Relaxed surfaces of IrSiP (Pmn21)

Miller indices refer to the conventional cell with roughly a = 3.0 Å, b = 5.9 Å, c = 5.1 Å. A slab's termination, or an adsorbate's site, needn't be the most stable one. Unless it was free, the lattice is the bulk crystal's, which may come from another functional.

A (101) slab (10 Ir, 10 P and 10 Si atoms), relaxed in r2SCAN with the first 6 atoms held:
30
Lattice="6.0042 0 0 0 6.0252 0 0 0 25.2031" pbc="T T F"
Si 0.892 0.702 12.194
Si 3.894 5.323 12.194
Ir 4.625 1.541 12.591
Ir 1.623 4.484 12.591
P 2.394 2.241 13.009
P 5.396 3.785 13.009
Si 3.868 0.681 7.365
Si 0.866 5.344 7.365
Ir 1.673 1.491 7.654
Ir 4.675 4.534 7.654
P 5.445 2.301 7.78
P 2.442 3.724 7.78
Si 2.268 0.698 9.725
Si 5.27 5.328 9.725
Ir 5.968 1.568 10.064
Ir 2.965 4.457 10.064
P 3.767 2.24 10.506
P 0.765 3.785 10.506
Si 5.508 0.696 14.738
Si 2.506 5.329 14.738
Ir 3.269 1.537 15.091
Ir 0.267 4.488 15.091
P 1.016 2.238 15.514
P 4.018 3.787 15.514
Si 4.027 0.709 17.377
Si 1.025 5.316 17.377
Ir 1.743 1.644 17.539
Ir 4.746 4.381 17.539
P 5.626 2.237 18.138
P 2.624 3.788 18.138

A (100) slab (20 Ir, 20 P and 20 Si atoms), relaxed in r2SCAN:
60
Lattice="6.0252 0 0 0 10.5547 0 0 0 28.6381" pbc="T T F"
P 3.756 4.342 7.02
Ir 1.571 5.227 7.2
Si 5.356 5.959 7.305
P 2.292 6.992 8.426
Si 0.706 3.506 8.55
P 2.28 1.804 8.643
Ir 4.528 7.739 8.649
Ir 4.405 2.819 8.66
Si 0.652 8.657 8.773
P 3.765 9.66 9.831
Si 5.283 0.868 9.886
Ir 1.519 10.541 9.955
P 3.776 4.442 10.091
Ir 1.55 5.331 10.09
Si 5.321 6.133 10.114
P 2.268 1.774 11.393
Si 0.725 3.487 11.439
Ir 4.502 2.642 11.473
P 2.218 7.107 11.469
Ir 4.455 7.999 11.48
Si 0.673 8.816 11.494
Ir 1.557 0.051 12.872
Si 5.338 0.872 12.864
P 3.789 4.429 12.883
Ir 1.542 5.315 12.897
Si 5.311 6.16 12.894
P 3.794 9.735 12.881
P 2.247 1.803 14.322
Ir 4.486 2.681 14.32
Si 0.709 3.516 14.309
P 2.247 7.081 14.316
Ir 4.486 7.959 14.318
Si 0.709 8.793 14.329
Ir 1.542 0.038 15.741
Si 5.311 0.882 15.744
P 3.794 4.458 15.757
Ir 1.557 5.328 15.766
Si 5.338 6.149 15.774
P 3.789 9.706 15.755
Si 0.673 3.539 17.144
P 2.218 1.829 17.169
Ir 4.455 2.721 17.158
P 2.268 7.051 17.245
Ir 4.502 7.92 17.165
Si 0.725 8.765 17.199
Ir 1.55 0.054 18.548
Si 5.321 0.856 18.524
P 3.776 9.719 18.548
Ir 1.519 5.264 18.683
P 3.765 4.383 18.807
Si 5.283 6.145 18.752
Si 0.652 3.38 19.865
Ir 4.528 2.462 19.989
P 2.28 7.081 19.996
Ir 4.405 8.097 19.978
Si 0.706 8.784 20.088
P 2.292 1.714 20.212
Si 5.356 0.682 21.333
Ir 1.571 10.504 21.438
P 3.756 9.619 21.618
